Relaxed structures from a DFT study of interstitial Al in Al3Ta (I4/mmm)

They can include metastable forms and reference structures, such as a clean host or a free molecule. Learned potentials proposed many of the starting structures, and made any amorphous part.

A periodic cell (81 Al and 27 Ta atoms), relaxed in r2SCAN:
108
Lattice="-11.5058 0 0 0 11.5058 0 5.7529 -5.7529 -12.7565" pbc="T T T"
Al -5.753 -3.835 -10.63
Al -1.918 -3.835 -10.63
Al 1.918 -3.835 -10.63
Al -3.835 -1.918 -10.63
Al 0 -1.918 -10.63
Al 3.835 -1.918 -10.63
Al -5.753 0 -10.63
Al -1.918 0 -10.63
Al 1.918 0 -10.63
Al -3.835 1.918 -10.63
Al 0 1.918 -10.63
Al 3.835 1.918 -10.63
Al -5.753 3.835 -10.63
Al -1.918 3.835 -10.63
Al 1.918 3.835 -10.63
Al -3.835 5.753 -10.63
Al 0 5.753 -10.63
Al 3.835 5.753 -10.63
Ta -3.835 -3.835 -8.504
Ta 0 -3.835 -8.504
Ta 3.835 -3.835 -8.504
Al -5.753 -1.918 -8.504
Al -1.918 -1.918 -8.504
Al 1.918 -1.918 -8.504
Ta -3.835 0 -8.504
Ta 0 0 -8.504
Ta 3.835 0 -8.504
Al -5.753 1.918 -8.504
Al -1.918 1.918 -8.504
Al 1.918 1.918 -8.504
Ta -3.835 3.835 -8.504
Ta 0 3.835 -8.504
Ta 3.835 3.835 -8.504
Al -5.753 5.753 -8.504
Al -1.918 5.753 -8.504
Al 1.918 5.753 -8.504
Al -7.671 -1.918 -6.378
Al -3.835 -1.918 -6.378
Al 0 -1.918 -6.378
Al -5.753 0 -6.378
Al -1.918 0 -6.378
Al 1.918 0 -6.378
Al -7.671 1.918 -6.378
Al -3.835 1.918 -6.378
Al 0 1.918 -6.378
Al -5.753 3.835 -6.378
Al -1.918 3.835 -6.378
Al 1.918 3.835 -6.378
Al -7.671 5.753 -6.378
Al -3.835 5.753 -6.378
Al 0 5.753 -6.378
Al -5.753 7.671 -6.378
Al -1.918 7.671 -6.378
Al 1.918 7.671 -6.378
Ta -5.753 -1.918 -4.252
Ta -1.918 -1.918 -4.252
Ta 1.918 -1.918 -4.252
Al -7.671 0 -4.252
Al -3.835 0 -4.252
Al 0 0 -4.252
Ta -5.753 1.918 -4.252
Ta -1.918 1.918 -4.252
Ta 1.918 1.918 -4.252
Al -7.671 3.835 -4.252
Al -3.835 3.835 -4.252
Al 0 3.835 -4.252
Ta -5.753 5.753 -4.252
Ta -1.918 5.753 -4.252
Ta 1.918 5.753 -4.252
Al -7.671 7.671 -4.252
Al -3.835 7.671 -4.252
Al 0 7.671 -4.252
Al -9.588 0 -2.126
Al -5.753 0 -2.126
Al -1.918 0 -2.126
Al -7.67 1.918 -2.126
Al -3.835 1.918 -2.126
Al 0 1.918 -2.126
Al -9.588 3.835 -2.126
Al -5.753 3.835 -2.126
Al -1.918 3.835 -2.126
Al -7.67 5.753 -2.126
Al -3.835 5.753 -2.126
Al 0 5.753 -2.126
Al -9.588 7.67 -2.126
Al -5.753 7.67 -2.126
Al -1.918 7.67 -2.126
Al -7.67 9.588 -2.126
Al -3.835 9.588 -2.126
Al 0 9.588 -2.126
Ta -7.671 0 0
Ta -3.835 0 0
Ta 0 0 0
Al -9.588 1.918 0
Al -5.753 1.918 0
Al -1.918 1.918 0
Ta -7.671 3.835 0
Ta -3.835 3.835 0
Ta 0 3.835 0
Al -9.588 5.753 0
Al -5.753 5.753 0
Al -1.918 5.753 0
Ta -7.671 7.671 0
Ta -3.835 7.671 0
Ta 0 7.671 0
Al -9.588 9.588 0
Al -5.753 9.588 0
Al -1.918 9.588 0

A periodic cell (82 Al and 27 Ta atoms), relaxed in r2SCAN:
109
Lattice="-11.5058 0 0 0 11.5058 0 5.7529 -5.7529 -12.7565" pbc="T T T"
Ta -1.919 -1.917 -12.712
Al -1.918 -4.056 -10.74
Al -4.057 -1.918 -10.741
Al 0.219 -1.918 -10.74
Al -1.919 0.219 -10.741
Al -5.784 -3.874 -10.633
Al 1.946 -3.874 -10.633
Al 3.834 -1.918 -10.629
Al -5.784 0.038 -10.633
Al 1.946 0.038 -10.633
Al -3.875 1.947 -10.633
Al 0.037 1.947 -10.633
Al 3.834 1.934 -10.627
Al -5.77 3.835 -10.627
Al -1.919 3.835 -10.629
Al 1.933 3.835 -10.627
Al -3.875 5.723 -10.633
Al 0.038 5.723 -10.633
Al 3.834 5.736 -10.627
Al -1.919 -1.918 -9.654
Ta -3.776 -3.775 -8.504
Ta -0.061 -3.775 -8.504
Al -5.765 -1.918 -8.504
Al 1.928 -1.918 -8.504
Ta -3.776 -0.061 -8.504
Ta -0.062 -0.061 -8.504
Ta 3.834 0.007 -8.504
Al -5.743 1.907 -8.504
Al -1.919 1.929 -8.506
Al 1.907 1.907 -8.504
Ta -3.843 3.835 -8.504
Ta 0.006 3.835 -8.504
Ta 3.835 3.835 -8.504
Al -1.919 5.741 -8.503
Al -5.744 5.762 -8.504
Al 1.907 5.762 -8.504
Ta 3.835 7.663 -8.504
Al -1.918 -1.918 -7.354
Al -7.671 -1.918 -6.379
Al -5.783 0.038 -6.375
Al 1.946 0.038 -6.375
Al -7.671 1.933 -6.381
Al -3.874 1.947 -6.375
Al 0.038 1.947 -6.375
Al -5.77 3.835 -6.381
Al -1.918 3.835 -6.379
Al 1.933 3.835 -6.381
Al -7.671 5.736 -6.381
Al -3.875 5.723 -6.375
Al 0.038 5.723 -6.375
Al -5.783 7.631 -6.375
Al 1.947 7.631 -6.375
Al -4.056 -1.919 -6.268
Al 0.22 -1.918 -6.267
Al -1.918 0.22 -6.268
Al -1.918 7.45 -6.267
Ta -1.918 -1.918 -4.296
Al -7.671 0.011 -4.243
Al -3.849 0.013 -4.215
Al 0.012 0.013 -4.214
Ta -9.581 1.925 -4.247
Ta -5.761 1.925 -4.248
Ta -1.919 1.939 -4.233
Al -7.671 3.834 -4.245
Al -3.848 3.835 -4.242
Al 0.011 3.835 -4.243
Ta -9.581 5.745 -4.247
Ta -5.761 5.745 -4.247
Ta -1.918 5.731 -4.233
Al -7.671 7.658 -4.243
Al -3.849 7.657 -4.214
Al 0.013 7.657 -4.214
Ta -9.567 9.588 -4.233
Ta -5.775 9.588 -4.233
Al -9.59 0.001 -2.126
Al -5.753 0.001 -2.126
Al -1.919 -0.004 -2.129
Al -7.671 1.921 -2.122
Al -3.837 1.916 -2.126
Al 0 1.916 -2.126
Al -9.585 3.835 -2.122
Al -5.758 3.835 -2.122
Al -1.919 3.835 -2.126
Al -7.671 5.749 -2.122
Al -3.837 5.754 -2.126
Al 0 5.754 -2.126
Al -9.59 7.669 -2.126
Al -5.753 7.669 -2.126
Al -1.919 7.674 -2.129
Al -7.671 9.588 -2.126
Al -3.832 9.588 -2.129
Al -0.005 9.588 -2.129
Al -9.603 1.904 -0.037
Al -5.741 1.904 -0.037
Al -1.919 1.906 -0.009
Ta -3.815 3.835 -0.018
Ta -0.023 3.835 -0.018
Al -9.603 5.767 -0.038
Al -5.74 5.766 -0.037
Al -1.919 5.764 -0.009
Ta -7.672 7.692 -0.018
Ta -3.829 7.678 -0.004
Ta -0.009 7.678 -0.004
Al -9.601 9.588 -0.008
Al -5.742 9.588 -0.008
Al -1.919 9.589 -0.007
Ta -7.671 11.484 -0.018
Ta -3.829 11.498 -0.004
Ta -0.009 11.498 -0.004
